Relaxed surfaces of Cu3VO4 (C2/c)

Miller indices refer to the conventional cell with roughly a = 9.7 Å, b = 4.5 Å, c = 9.7 Å, beta = 118.2°. A slab's termination, or an adsorbate's site, needn't be the most stable one. Unless it was free, the lattice is the bulk crystal's, which may come from another functional.

A (10-1) slab with CO added as an adsorbate (CCu24O33V8), relaxed in r2SCAN+U with the first 18 atoms held:
66
Lattice="8.9358 0 0 0 9.9259 0 0 0 22.8292" pbc="T T F"
Cu 4.412 8.1 6.65
Cu 8.854 8.135 6.644
O 1.238 9.406 6.618
O 5.71 9.399 6.644
O 1.037 4.302 6.743
O 5.482 4.335 6.729
Cu 1.903 5.829 7.15
Cu 6.353 5.856 7.149
Cu 0.3 0.954 7.198
Cu 4.772 0.951 7.213
O 2.916 7.345 7.339
O 7.392 7.35 7.374
O 3.667 2.371 7.563
O 8.131 2.368 7.569
V 0.167 3.7 8.068
V 4.63 3.711 8.056
V 2.045 8.719 8.07
V 6.511 8.723 8.1
O 3.619 4.99 8.751
O 8.087 4.966 8.762
O 3.116 9.86 8.818
O 7.562 9.884 8.82
Cu 2.192 1.596 8.972
Cu 6.653 1.643 8.993
Cu 0.172 6.545 9.012
Cu 4.642 6.555 9.043
O 1.219 3.154 9.37
O 5.697 3.228 9.372
O 1.021 8.182 9.371
O 5.515 8.166 9.413
Cu 2.248 4.912 10.087
Cu 0.059 0.019 10.173
Cu 4.493 0.009 10.222
Cu 6.696 4.911 10.181
O 7.948 1.678 10.941
O 7.751 6.673 10.926
O 3.334 6.804 10.925
O 3.509 1.745 10.982
Cu 8.901 3.271 11.298
Cu 6.889 8.282 11.316
Cu 2.455 8.386 11.317
Cu 4.412 3.33 11.406
O 0.898 4.949 11.458
O 5.285 4.995 11.599
O 5.856 9.841 11.643
O 1.417 9.921 11.611
V 8.816 6.133 12.201
V 6.928 1.175 12.286
V 2.442 1.265 12.297
V 4.206 6.182 12.279
O 6.004 2.529 12.811
O 1.433 2.565 12.784
O 0.892 7.426 12.841
Cu 7.081 3.979 13.114
Cu 2.433 4.07 13.057
O 5.133 7.485 13.081
Cu 8.728 8.915 13.068
Cu 4.201 9.067 13.213
O 7.832 0.496 13.55
O 3.313 0.664 13.628
O 3.121 5.69 13.565
Cu 6.686 6.747 13.645
O 8.012 5.479 13.662
Cu 2.291 7.394 14.194
C 2.624 8.297 15.682
O 2.883 8.893 16.612

A (10-1) slab with H2O added as an adsorbate (Cu24H2O33V8), relaxed in r2SCAN+U with the first 18 atoms held:
67
Lattice="8.9358 0 0 0 9.9259 0 0 0 22.8292" pbc="T T F"
Cu 4.412 8.1 6.65
Cu 8.854 8.135 6.644
O 1.238 9.406 6.618
O 5.71 9.399 6.644
O 1.037 4.302 6.743
O 5.482 4.335 6.729
Cu 1.903 5.829 7.15
Cu 6.353 5.856 7.149
Cu 0.3 0.954 7.198
Cu 4.772 0.951 7.213
O 2.916 7.345 7.339
O 7.392 7.35 7.374
O 3.667 2.371 7.563
O 8.131 2.368 7.569
V 0.167 3.7 8.068
V 4.63 3.711 8.056
V 2.045 8.719 8.07
V 6.511 8.723 8.1
O 3.623 4.993 8.749
O 8.096 4.97 8.765
O 3.116 9.863 8.82
O 7.563 9.886 8.816
Cu 2.184 1.59 8.946
Cu 6.65 1.637 8.984
Cu 0.172 6.559 9.025
Cu 4.643 6.561 9.048
O 1.228 3.148 9.361
O 5.694 3.216 9.369
O 1.018 8.204 9.376
O 5.517 8.173 9.416
Cu 2.271 4.911 10.091
Cu 0.072 0.02 10.177
Cu 4.494 0.015 10.217
Cu 6.71 4.919 10.169
O 7.989 1.679 10.948
O 7.791 6.692 10.911
O 3.341 6.822 10.93
O 3.552 1.748 11.05
Cu 8.932 3.274 11.297
Cu 6.916 8.304 11.292
Cu 4.449 3.347 11.411
Cu 2.453 8.395 11.358
O 0.945 4.943 11.471
O 1.443 0.037 11.621
O 5.311 5.015 11.565
O 5.876 9.871 11.633
V 8.862 6.153 12.189
V 6.957 1.194 12.288
V 2.467 1.274 12.33
V 4.249 6.209 12.267
O 1.479 2.577 12.83
O 6.037 2.552 12.816
O 0.901 7.46 12.777
O 5.24 7.501 12.992
Cu 7.127 3.992 13.121
Cu 2.468 4.103 13.081
Cu 8.707 8.908 13.073
Cu 4.302 9.1 13.102
O 7.833 0.501 13.564
O 3.228 5.692 13.613
Cu 6.755 6.746 13.631
O 3.286 0.59 13.708
O 8.079 5.482 13.666
Cu 2.489 7.313 14.201
H 2.478 9.648 14.736
O 2.044 8.879 15.24
H 2.395 8.899 16.136

A (10-1) slab with H2O added as an adsorbate (Cu24H2O33V8), relaxed in r2SCAN+U with the first 18 atoms held:
67
Lattice="8.9358 0 0 0 9.9259 0 0 0 22.8292" pbc="T T F"
Cu 4.412 8.1 6.65
Cu 8.854 8.135 6.644
O 1.238 9.406 6.618
O 5.71 9.399 6.644
O 1.037 4.302 6.743
O 5.482 4.335 6.729
Cu 1.903 5.829 7.15
Cu 6.353 5.856 7.149
Cu 0.3 0.954 7.198
Cu 4.772 0.951 7.213
O 2.916 7.345 7.339
O 7.392 7.35 7.374
O 3.667 2.371 7.563
O 8.131 2.368 7.569
V 0.167 3.7 8.068
V 4.63 3.711 8.056
V 2.045 8.719 8.07
V 6.511 8.723 8.1
O 3.621 4.992 8.752
O 8.093 4.968 8.759
O 3.115 9.862 8.821
O 7.56 9.887 8.819
Cu 2.185 1.591 8.95
Cu 6.651 1.642 8.988
Cu 0.17 6.555 9.019
Cu 4.64 6.559 9.053
O 1.224 3.145 9.363
O 5.696 3.224 9.371
O 1.017 8.197 9.373
O 5.513 8.172 9.413
Cu 2.267 4.905 10.091
Cu 0.063 0.02 10.175
Cu 4.488 0.009 10.223
Cu 6.699 4.917 10.172
O 7.969 1.677 10.949
O 7.76 6.677 10.901
O 3.345 6.823 10.941
O 3.544 1.746 11.05
Cu 8.916 3.273 11.292
Cu 6.895 8.294 11.294
Cu 4.433 3.345 11.421
Cu 2.445 8.392 11.354
O 0.932 4.943 11.462
O 1.431 0.034 11.611
O 5.299 5.01 11.586
O 5.86 9.861 11.642
V 8.841 6.147 12.175
V 6.941 1.189 12.291
V 2.45 1.272 12.325
V 4.241 6.208 12.284
O 6.024 2.546 12.823
O 1.457 2.575 12.817
O 0.881 7.457 12.753
O 5.217 7.501 13.03
Cu 7.113 3.99 13.119
Cu 2.446 4.099 13.08
Cu 8.689 8.904 13.065
Cu 4.278 9.096 13.13
O 7.822 0.497 13.566
O 3.209 5.685 13.619
Cu 6.749 6.753 13.634
O 3.254 0.589 13.71
O 8.067 5.481 13.658
Cu 2.45 7.307 14.186
H 2.41 9.645 14.724
O 1.939 8.879 15.196
H 2.197 8.918 16.122
